Relaxed structures: Sc2NO

One point defect at a time was put into Sc2NO: O vacancy; Sc vacancy; B interstitial. The perfect cell has 28 atoms. Its lattice was held, and the atoms relaxed.

A neutral O vacancy in Sc2NO (R-3m), 28-atom cell, relaxed in r2SCAN:
{"group": "R-3", "cell": {"a": 8.349, "c": 15.544}, "sites": [["N", "3b", 0, 0, 0.5], ["N", "18f", 0.0485, 0.8097, 0.1664], ["O", "18f", 0.0453, 0.8095, 0.6672], ["Sc", "6c", 0, 0, 0.2455], ["Sc", "18f", 0.0463, 0.8087, 0.4202], ["Sc", "18f", 0.0479, 0.8056, 0.9126]]}

A neutral O vacancy in Sc2NO (R-3m), 28-atom cell, relaxed in PBEsol:
{"group": "R-3", "cell": {"a": 8.292, "c": 15.429}, "sites": [["N", "3b", 0, 0, 0.5], ["N", "18f", 0.0482, 0.8096, 0.1663], ["O", "18f", 0.0458, 0.8092, 0.6671], ["Sc", "6c", 0, 0, 0.2459], ["Sc", "18f", 0.0464, 0.8089, 0.4199], ["Sc", "18f", 0.0478, 0.8051, 0.9126]]}

A neutral Sc vacancy in Sc2NO (R-3m), 28-atom cell, relaxed in r2SCAN:
{"group": "R3", "cell": {"a": 8.349, "c": 15.544}, "sites": [["N", "3a", 0, 0, 0.5006], ["N", "9b", 0.0457, 0.8078, 0.1662], ["N", "9b", 0.1307, 0.413, 0.5042], ["O", "3a", 0, 0, 0.9984], ["O", "9b", 0.0514, 0.7946, 0.6623], ["O", "9b", 0.1407, 0.429, 0.0006], ["Sc", "3a", 0, 0, 0.2461], ["Sc", "9b", 0.0473, 0.8151, 0.909], ["Sc", "9b", 0.0516, 0.8075, 0.4208], ["Sc", "9b", 0.1385, 0.4215, 0.7534], ["Sc", "9b", 0.1491, 0.4319, 0.2505]]}

A neutral Sc vacancy in Sc2NO (R-3m), 28-atom cell, relaxed in PBEsol:
{"group": "R3", "cell": {"a": 8.292, "c": 15.429}, "sites": [["N", "3a", 0, 0, 0.5005], ["N", "9b", 0.0458, 0.808, 0.1662], ["N", "9b", 0.1313, 0.4136, 0.5039], ["O", "3a", 0, 0, 0.9985], ["O", "9b", 0.0513, 0.7956, 0.6625], ["O", "9b", 0.1409, 0.4288, 0.0006], ["Sc", "3a", 0, 0, 0.2464], ["Sc", "9b", 0.0474, 0.815, 0.9094], ["Sc", "9b", 0.0515, 0.8076, 0.4206], ["Sc", "9b", 0.1387, 0.4219, 0.7532], ["Sc", "9b", 0.149, 0.4319, 0.2506]]}

A neutral B interstitial in Sc2NO (R-3m), 28-atom cell, relaxed in r2SCAN:
29
Lattice="1.5779 4.555 -5.1815 3.1558 -3.644 -5.1815 -4.7337 -0.911 -5.1815" pbc="T T T"
Sc 0.019 0.121 -11.69
O -0.062 -1.723 -10.365
O -1.536 0.997 -10.367
O 1.562 1.083 -10.354
O -1.574 -4.43 -10.336
Sc -0.011 -3.534 -8.975
Sc -1.589 -0.829 -9.012
Sc 1.559 -0.796 -9.012
Sc -3.153 1.93 -9.019
Sc -0.022 1.917 -8.994
Sc 3.17 1.913 -9.007
N -0.043 0.095 -7.955
N 3.192 0.122 -7.755
N 1.604 2.825 -7.777
N -1.603 2.87 -7.774
N -1.575 -2.614 -7.721
N 1.52 -2.599 -7.703
N -3.175 0.071 -7.726
Sc 1.653 1.036 -6.55
Sc -1.664 1.053 -6.558
Sc -3.174 -1.737 -6.492
Sc 3.148 -1.716 -6.519
Sc -0.006 -1.574 -6.471
Sc -0.032 3.76 -6.473
O -0.01 0.479 -5.604
B -0.006 1.876 -5.181
O 1.781 -0.971 -5.115
O -1.809 -0.95 -5.091
Sc -0.053 0.091 -3.682

A neutral B interstitial in Sc2NO (R-3m), 28-atom cell, relaxed in PBEsol:
29
Lattice="1.5671 4.5237 -5.143 3.1341 -3.619 -5.143 -4.7012 -0.9047 -5.143" pbc="T T T"
Sc 0.02 0.121 -11.6
O -1.564 -4.402 -10.259
O -0.058 -1.707 -10.286
O -1.528 0.994 -10.289
O 1.553 1.072 -10.276
Sc -3.125 1.922 -8.951
Sc -0.01 -3.507 -8.911
Sc -1.58 -0.822 -8.948
Sc 1.543 -0.789 -8.945
Sc -0.022 1.905 -8.927
Sc 3.148 1.9 -8.941
N -0.041 0.096 -7.889
N -1.564 -2.595 -7.664
N -3.157 0.073 -7.676
N 3.172 0.116 -7.704
N -1.591 2.849 -7.713
N 1.592 2.803 -7.71
N 1.511 -2.58 -7.648
Sc 3.128 -1.707 -6.468
Sc -1.665 1.041 -6.514
Sc 1.655 1.022 -6.504
Sc -3.153 -1.725 -6.441
Sc -0.008 -1.565 -6.42
Sc -0.032 3.743 -6.425
O -0.011 0.475 -5.57
O 1.761 -0.957 -5.078
O -1.791 -0.935 -5.052
B -0.005 1.855 -5.147
Sc -0.054 0.077 -3.653
